Relaxed structures: P-3m1 MgBr2(0001) on Pnma PbBr2(001)

12 cells of MgBr2(0001) on 4 of PbBr2(001), with [11-20] along [100]; the film is strained by +4.8% and −4.7% in the plane and +0.5% along its normal. The learned potential PET-MAD placed the film on the substrate, for up to three pairs of terminations. DFT then relaxed up to 6 Å on each side of the interface, with the rest of the substrate held and the rest of the film rigid, and the same atoms of each slab alone.

The interface (136 Br, 36 Mg and 32 Pb atoms), relaxed in r2SCAN+rVV10:
204
Lattice="0 8.0107 0 -18.9269 0 0 0 0 50.4" pbc="T T F"
Br -15.373 7.851 7.062
Br -10.642 7.851 7.062
Br -5.91 7.851 7.062
Br -1.178 7.851 7.062
Br -17.746 2.741 7.707
Br -13.014 2.741 7.707
Br -8.283 2.741 7.707
Br -3.551 2.741 7.707
Pb -17.739 6.066 7.999
Pb -13.008 6.066 7.999
Pb -8.276 6.066 7.999
Pb -3.544 6.066 7.999
Pb -15.383 1.814 9.311
Pb -10.652 1.814 9.311
Pb -5.92 1.814 9.311
Pb -1.188 1.814 9.311
Br -15.372 4.969 9.481
Br -10.64 4.969 9.481
Br -5.909 4.969 9.481
Br -1.177 4.969 9.481
Br -17.744 7.788 10.264
Br -13.012 7.788 10.264
Br -8.281 7.788 10.264
Br -3.549 7.788 10.264
Br -17.744 3.863 11.953
Br -13.012 3.863 11.953
Br -8.28 3.863 11.953
Br -3.549 3.863 11.953
Pb -15.378 5.88 12.636
Pb -10.646 5.88 12.636
Pb -5.915 5.88 12.636
Pb -1.183 5.88 12.636
Br -15.378 1.139 12.757
Br -10.646 1.139 12.757
Br -5.915 1.139 12.757
Br -1.183 1.139 12.757
Br -17.744 6.871 14.257
Br -13.012 6.871 14.257
Br -8.28 6.871 14.257
Br -3.549 6.871 14.257
Pb -17.744 2.13 14.378
Pb -13.012 2.13 14.378
Pb -8.28 2.13 14.378
Pb -3.549 2.13 14.378
Br -15.378 4.148 15.061
Br -10.646 4.148 15.061
Br -5.915 4.148 15.061
Br -1.183 4.148 15.061
Br -15.378 0.142 16.741
Br -10.646 0.142 16.741
Br -5.915 0.142 16.741
Br -1.183 0.142 16.741
Pb -17.744 6.136 17.423
Pb -13.012 6.136 17.423
Pb -8.28 6.136 17.423
Pb -3.549 6.136 17.423
Br -17.744 2.866 17.545
Br -13.012 2.866 17.545
Br -8.28 2.866 17.545
Br -3.549 2.866 17.545
Br -15.378 5.145 19.044
Br -10.646 5.145 19.044
Br -5.915 5.145 19.044
Br -1.183 5.145 19.044
Pb -15.378 1.875 19.166
Pb -10.646 1.875 19.166
Pb -5.915 1.875 19.166
Pb -1.183 1.875 19.166
Br -17.746 7.872 19.818
Br -13.003 7.871 19.808
Br -8.276 7.879 19.819
Br -3.559 7.874 19.808
Br -17.762 3.677 21.444
Br -12.981 3.691 21.497
Br -8.28 3.688 21.532
Br -3.559 3.695 21.53
Br -15.347 0.903 22.269
Br -10.642 0.893 22.327
Br -5.903 0.9 22.34
Br -1.224 0.893 22.296
Pb -15.376 5.781 22.325
Pb -10.654 5.748 22.43
Pb -5.909 5.756 22.441
Pb -1.18 5.756 22.376
Pb -17.745 1.969 23.746
Pb -13.011 1.976 23.795
Pb -8.282 1.984 23.828
Pb -3.547 1.979 23.825
Br -17.73 6.701 23.973
Br -13.034 6.678 24.037
Br -8.275 6.672 24.064
Br -3.542 6.665 24.073
Br -15.424 3.808 24.522
Br -1.104 3.803 24.602
Br -10.669 3.798 24.672
Br -5.92 3.798 24.681
Br -18.123 1.798 27.762
Br -11.837 1.788 27.786
Br -5.505 1.768 27.799
Br -8.65 3.789 27.788
Br -18.13 5.775 27.792
Br -11.834 5.791 27.805
Br -5.517 5.819 27.811
Br -14.987 7.799 27.785
Br -8.67 7.818 27.771
Br -2.365 7.807 27.783
Br -14.961 3.788 27.901
Br -2.407 3.788 27.858
Mg -16.004 1.783 29.325
Mg -9.691 1.79 29.285
Mg -3.396 1.784 29.339
Mg -6.539 3.805 29.295
Mg -0.243 3.803 29.298
Mg -16.018 5.795 29.323
Mg -9.703 5.802 29.274
Mg -3.409 5.804 29.321
Mg -12.857 7.787 29.294
Mg -6.548 7.793 29.303
Mg -0.239 7.783 29.27
Mg -12.844 3.803 29.355
Br -13.871 1.766 30.828
Br -7.57 1.789 30.797
Br -1.247 1.778 30.798
Br -17.059 3.782 30.825
Br -10.709 3.787 30.806
Br -4.442 3.791 30.833
Br -13.888 5.817 30.836
Br -7.591 5.803 30.799
Br -1.271 5.806 30.807
Br -17.05 7.801 30.8
Br -10.721 7.804 30.791
Br -4.422 7.801 30.827
Br -17.928 1.789 34.072
Br -11.62 1.789 34.072
Br -5.311 1.789 34.072
Br -14.774 3.791 34.072
Br -8.465 3.791 34.072
Br -2.156 3.791 34.072
Br -17.928 5.794 34.072
Br -11.62 5.794 34.072
Br -5.311 5.794 34.072
Br -14.774 7.797 34.072
Br -8.465 7.797 34.072
Br -2.156 7.797 34.072
Mg -15.813 1.79 35.574
Mg -9.504 1.79 35.574
Mg -3.195 1.79 35.574
Mg -12.658 3.792 35.574
Mg -6.349 3.792 35.574
Mg -0.04 3.792 35.574
Mg -15.813 5.795 35.574
Mg -9.504 5.795 35.574
Mg -3.195 5.795 35.574
Mg -12.658 7.798 35.574
Mg -6.349 7.798 35.574
Mg -0.04 7.798 35.574
Br -13.698 1.789 37.076
Br -7.389 1.789 37.076
Br -1.08 1.789 37.076
Br -16.852 3.792 37.076
Br -10.544 3.792 37.076
Br -4.235 3.792 37.076
Br -13.698 5.794 37.076
Br -7.389 5.794 37.076
Br -1.08 5.794 37.076
Br -16.852 7.797 37.076
Br -10.544 7.797 37.076
Br -4.235 7.797 37.076
Br -17.747 1.787 40.347
Br -11.438 1.787 40.347
Br -5.129 1.787 40.347
Br -14.592 3.79 40.347
Br -8.283 3.79 40.347
Br -1.974 3.79 40.347
Br -17.747 5.793 40.347
Br -11.438 5.793 40.347
Br -5.129 5.793 40.347
Br -14.592 7.795 40.347
Br -8.283 7.795 40.347
Br -1.974 7.795 40.347
Mg -15.621 1.79 41.847
Mg -9.312 1.79 41.847
Mg -3.003 1.79 41.847
Mg -18.776 3.792 41.847
Mg -12.467 3.792 41.847
Mg -6.158 3.792 41.847
Mg -15.621 5.795 41.847
Mg -9.312 5.795 41.847
Mg -3.003 5.795 41.847
Mg -18.776 7.798 41.847
Mg -12.467 7.798 41.847
Mg -6.158 7.798 41.847
Br -13.494 1.787 43.354
Br -7.185 1.787 43.354
Br -0.876 1.787 43.354
Br -16.649 3.79 43.354
Br -10.34 3.79 43.354
Br -4.031 3.79 43.354
Br -13.494 5.793 43.354
Br -7.185 5.793 43.354
Br -0.876 5.793 43.354
Br -16.649 7.795 43.354
Br -10.34 7.795 43.354
Br -4.031 7.795 43.354

The strained slab of P-3m1 MgBr2(0001) alone (72 Br and 36 Mg atoms), relaxed in r2SCAN+rVV10:
108
Lattice="0 8.0107 0 -18.9269 0 0 0 0 28.8" pbc="T T F"
Br -18.142 1.779 6.627
Br -11.83 1.78 6.628
Br -5.524 1.781 6.627
Br -14.987 3.783 6.628
Br -8.677 3.784 6.627
Br -2.37 3.782 6.627
Br -18.141 5.785 6.627
Br -11.833 5.786 6.626
Br -5.522 5.786 6.625
Br -14.987 7.79 6.627
Br -8.679 7.788 6.627
Br -2.369 7.79 6.627
Mg -16.017 1.786 8.136
Mg -9.707 1.784 8.136
Mg -3.399 1.784 8.136
Mg -12.862 3.787 8.135
Mg -6.552 3.788 8.136
Mg -0.245 3.786 8.134
Mg -16.015 5.79 8.134
Mg -9.708 5.79 8.134
Mg -3.397 5.789 8.134
Mg -12.863 7.792 8.135
Mg -6.553 7.792 8.135
Mg -0.244 7.791 8.135
Br -13.888 1.781 9.634
Br -7.577 1.781 9.635
Br -1.27 1.78 9.633
Br -17.042 3.782 9.634
Br -10.733 3.783 9.634
Br -4.423 3.784 9.635
Br -13.886 5.785 9.636
Br -7.58 5.786 9.635
Br -1.27 5.785 9.635
Br -17.042 7.788 9.634
Br -10.734 7.79 9.635
Br -4.424 7.789 9.634
Br -17.894 1.782 12.892
Br -11.585 1.782 12.892
Br -5.277 1.782 12.892
Br -14.74 3.785 12.892
Br -8.431 3.785 12.892
Br -2.122 3.785 12.892
Br -17.894 5.788 12.892
Br -11.585 5.788 12.892
Br -5.277 5.788 12.892
Br -14.74 7.79 12.892
Br -8.431 7.79 12.892
Br -2.122 7.79 12.892
Mg -15.779 1.784 14.394
Mg -9.47 1.784 14.394
Mg -3.161 1.784 14.394
Mg -12.624 3.786 14.394
Mg -6.315 3.786 14.394
Mg -0.006 3.786 14.394
Mg -15.779 5.789 14.394
Mg -9.47 5.789 14.394
Mg -3.161 5.789 14.394
Mg -12.624 7.792 14.394
Mg -6.315 7.792 14.394
Mg -0.006 7.792 14.394
Br -13.664 1.783 15.896
Br -7.355 1.783 15.896
Br -1.046 1.783 15.896
Br -16.818 3.785 15.896
Br -10.51 3.785 15.896
Br -4.2 3.785 15.896
Br -13.664 5.788 15.896
Br -7.355 5.788 15.896
Br -1.046 5.788 15.896
Br -16.818 7.791 15.896
Br -10.51 7.791 15.896
Br -4.2 7.791 15.896
Br -17.713 1.781 19.168
Br -11.404 1.781 19.168
Br -5.095 1.781 19.168
Br -14.558 3.784 19.168
Br -8.249 3.784 19.168
Br -1.94 3.784 19.168
Br -17.713 5.786 19.168
Br -11.404 5.786 19.168
Br -5.095 5.786 19.168
Br -14.558 7.789 19.168
Br -8.249 7.789 19.168
Br -1.94 7.789 19.168
Mg -15.587 1.784 20.668
Mg -9.278 1.784 20.668
Mg -2.969 1.784 20.668
Mg -18.742 3.786 20.668
Mg -12.433 3.786 20.668
Mg -6.124 3.786 20.668
Mg -15.587 5.789 20.668
Mg -9.278 5.789 20.668
Mg -2.969 5.789 20.668
Mg -18.742 7.792 20.668
Mg -12.433 7.792 20.668
Mg -6.124 7.792 20.668
Br -13.46 1.781 22.174
Br -7.151 1.781 22.174
Br -0.842 1.781 22.174
Br -16.615 3.784 22.174
Br -10.306 3.784 22.174
Br -3.997 3.784 22.174
Br -13.46 5.787 22.174
Br -7.151 5.787 22.174
Br -0.842 5.787 22.174
Br -16.615 7.789 22.174
Br -10.306 7.789 22.174
Br -3.997 7.789 22.174
